Relaxed point defects in CoHfSc2O6 (Ibca)

Each is one defect in a periodic cell, named by the atoms that it adds and removes. Nearby atoms may have rearranged, and its site needn't be the most stable one. Unless it was free, the lattice is the bulk crystal's, which may come from another functional.

One O vacancy (Co8Hf8O47Sc16), relaxed in r2SCAN+U:
79
Lattice="-9.7989 0 0 -9.7989 -9.8214 0 -19.5978 0 9.8359" pbc="T T T"
Sc -12.248 -9.474 0
Sc -7.341 -5.257 0
Sc -7.34 -0.34 0.007
Sc -9.795 -2.451 0.346
Sc -14.711 -7.374 0.357
O -16.174 -8.665 1.05
O -13.201 -6.079 1.062
O -8.305 -3.738 1.053
O -11.283 -1.163 1.061
O -10.812 -8.356 1.169
O -8.785 -6.368 1.17
O -13.675 -3.448 1.169
O -5.919 -1.476 1.172
O -13.534 -8.788 1.515
O -15.853 -5.935 1.512
O -10.963 -3.877 1.516
O -8.632 -1.035 1.524
Hf -15.065 -9.807 2.45
Hf -19.258 -4.922 2.423
Co -22.042 -7.373 2.454
Hf -14.334 -4.915 2.457
Co -17.138 -2.468 2.454
Co -12.251 -2.449 2.456
Hf -10.145 0 2.456
Co -17.203 -7.222 2.594
O -18.446 -8.757 3.417
O -20.709 -5.963 3.417
O -15.847 -3.875 3.406
O -13.54 -1.035 3.4
O -23.454 -6.382 3.743
O -10.799 -1.477 3.742
O -21.104 -8.672 3.847
O -25.512 -8.354 3.752
O -18.568 -3.531 3.758
O -13.197 -3.749 3.856
O -16.195 -1.164 3.851
Sc -19.622 -7.406 4.582
Sc -14.692 -2.45 4.556
Sc -26.941 -9.467 4.915
Sc -22.037 -5.261 4.919
Sc -17.125 -4.553 4.927
Sc -12.25 -0.36 4.915
Sc -24.492 -7.37 5.263
Sc -19.589 -2.468 5.268
O -23.001 -8.663 5.975
O -25.996 -6.077 5.964
O -21.08 -3.751 5.98
O -18.103 -1.169 5.973
O -28.373 -8.358 6.094
O -20.622 -6.386 6.097
O -15.711 -3.445 6.086
O -13.677 -1.471 6.089
O -25.652 -8.786 6.434
O -23.339 -5.944 6.426
O -18.427 -3.876 6.438
O -20.75 -1.045 6.428
Co -31.848 -7.37 7.379
Co -26.946 -7.368 7.375
Hf -24.849 -4.913 7.375
Hf -19.944 -4.918 7.375
Co -26.942 -2.453 7.379
Co -22.043 -2.459 7.377
Hf -24.138 0 7.377
Hf -19.238 -0.008 7.376
O -30.552 -8.795 8.32
O -28.232 -5.949 8.323
O -23.337 -3.881 8.318
O -25.653 -1.034 8.32
O -33.274 -8.356 8.664
O -25.514 -6.378 8.658
O -30.411 -3.451 8.664
O -28.374 -1.468 8.666
O -27.904 -8.66 8.771
O -30.883 -6.08 8.775
O -25.985 -3.747 8.771
O -23.002 -1.167 8.775
Sc -29.391 -7.375 9.479
Sc -24.497 -2.455 9.484
Sc -31.849 -4.57 9.828
